Relaxed structures: GaAs0.75Sb0.25/GaAs0.5625Sb0.4375 on InP(001)

Each layer is strained to the substrate's lattice, and an alloy is one quasirandom cell.

A superlattice of the two layers (As33Ga48Sb15), relaxed in r2SCAN:
96
Lattice="8.3226 0 0 0 8.3226 0 0 0 34.4221" pbc="T T T"
Ga 8.319 0.036 0.646
Ga 0.097 4.129 0.6
Ga 4.173 0.079 0.741
Ga 4.05 4.077 0.702
As 2.051 0.033 2.054
As 6.28 0.043 2.112
As 2.039 4.126 2.097
Sb 6.27 4.14 2.107
Ga 2.002 6.254 3.39
Ga 2.051 2.065 3.5
Ga 6.35 6.342 3.529
Ga 6.269 2.003 3.63
As 4.11 2.059 4.925
As 0.067 6.263 4.923
Sb 4.124 6.259 4.918
As 0.051 2.062 4.963
Ga 0.098 4.164 6.316
Ga 0.112 8.321 6.337
Ga 4.046 0.09 6.398
Ga 4.061 4.066 6.371
As 2.066 0.016 7.829
Sb 6.252 0.015 7.824
As 2.069 4.148 7.823
Sb 6.251 4.147 7.824
Ga 2.065 2.067 9.223
Ga 2.082 6.259 9.204
Ga 6.256 2.079 9.401
Ga 6.237 6.245 9.375
As 0.05 2.067 10.672
As 4.112 2.068 10.676
As 0.046 6.258 10.669
As 4.111 6.259 10.669
Ga 0.103 4.149 11.994
Ga 4.052 4.169 12.012
Ga 0.035 0.017 12.076
Ga 4.127 8.32 12.092
As 6.256 0.017 13.446
As 2.068 0.008 13.498
As 2.065 4.151 13.457
Sb 6.251 4.16 13.452
Ga 1.996 6.222 14.823
Ga 6.231 1.994 14.943
Ga 2.085 2.097 14.876
Ga 6.345 6.347 14.894
As 0.019 2.077 16.267
As 4.137 2.077 16.316
As 0.03 6.245 16.316
Sb 4.147 6.246 16.32
Ga 0.098 0.03 17.648
Ga 8.318 4.125 17.694
Ga 4.047 0.094 17.763
Ga 4.173 4.07 17.796
As 2.051 4.127 19.107
As 2.037 0.035 19.155
Sb 6.269 0.021 19.16
As 6.277 4.114 19.164
Ga 2.011 6.228 20.453
Ga 2.045 2.097 20.551
Ga 6.339 6.139 20.585
Ga 6.268 2.155 20.682
As 0.046 2.1 22.01
As 4.107 2.101 21.97
As 0.063 6.22 21.966
Sb 4.125 6.224 22.009
Ga 4.06 0.119 23.446
Ga 0.103 4.164 23.378
Ga 0.088 8.319 23.352
Ga 4.047 4.045 23.47
As 2.044 0.032 24.874
Sb 6.266 0.038 24.889
As 2.044 4.128 24.879
Sb 6.266 4.126 24.891
Ga 2.074 6.227 26.212
Ga 1.988 2.096 26.317
Ga 6.235 6.243 26.401
Ga 6.365 2.083 26.512
As 0.07 2.105 27.886
Sb 4.122 2.095 27.887
Sb 0.051 6.229 27.878
Sb 4.1 6.221 27.884
Ga 0.11 0.111 29.312
Ga 0.038 4.061 29.406
Ga 4.04 8.319 29.422
Ga 4.137 4.156 29.506
As 2.039 0.03 30.832
Sb 6.27 0.017 30.808
As 6.278 4.119 30.821
As 2.053 4.132 30.87
Ga 6.369 6.138 32.239
Ga 1.972 6.259 32.178
Ga 2.083 2.064 32.269
Ga 6.235 2.156 32.332
As 0.019 2.082 33.649
As 4.139 2.081 33.697
As 0.029 6.239 33.693
Sb 4.15 6.239 33.652
